Relaxed crystal structures

CdHf6N4 (Cmcm), relaxed in r2SCAN:
{"group": "Cmcm", "cell": {"a": 3.286, "b": 11.056, "c": 17.159}, "sites": [["Cd", "4c", 0, 0.163, 0.25], ["Hf", "4a", 0, 0, 0], ["Hf", "4c", 0, 0.8671, 0.25], ["Hf", "8f", 0, 0.2788, 0.0801], ["Hf", "8f", 0, 0.4637, 0.6446], ["N", "8f", 0, 0.0936, 0.6185], ["N", "8f", 0, 0.3593, 0.5376]]}

HfN (Fm-3m), relaxed in r2SCANh:
{"group": "Fm-3m", "cell": {"a": 4.519}, "sites": [["Hf", "4a", 0, 0, 0], ["N", "4b", 0.5, 0.5, 0.5]]}

ZrN (Fm-3m), relaxed in r2SCANh:
{"group": "Fm-3m", "cell": {"a": 4.576}, "sites": [["Zr", "4a", 0, 0, 0], ["N", "4b", 0.5, 0.5, 0.5]]}

ZnHf6N4 (Cmcm), relaxed in r2SCAN:
{"group": "Cmcm", "cell": {"a": 3.268, "b": 10.89, "c": 16.862}, "sites": [["Zn", "4c", 0, 0.1615, 0.25], ["Hf", "4a", 0, 0, 0], ["Hf", "4c", 0, 0.8535, 0.25], ["Hf", "8f", 0, 0.2763, 0.0818], ["Hf", "8f", 0, 0.4614, 0.6509], ["N", "8f", 0, 0.0929, 0.6197], ["N", "8f", 0, 0.3615, 0.538]]}

CdZr6N4 (Cmcm), relaxed in r2SCAN:
{"group": "Cmcm", "cell": {"a": 3.334, "b": 11.203, "c": 17.436}, "sites": [["Cd", "4c", 0, 0.1598, 0.25], ["Zr", "4a", 0, 0, 0], ["Zr", "4c", 0, 0.8641, 0.25], ["Zr", "8f", 0, 0.2793, 0.0787], ["Zr", "8f", 0, 0.4651, 0.6436], ["N", "8f", 0, 0.0944, 0.6193], ["N", "8f", 0, 0.3595, 0.5382]]}

Hf2N (Pnnm), no spin, relaxed in r2SCAN:
{"group": "Pnnm", "cell": {"a": 5.185, "b": 5.489, "c": 3.229}, "sites": [["Hf", "4g", 0.269, 0.3227, 0], ["N", "2a", 0, 0, 0]]}
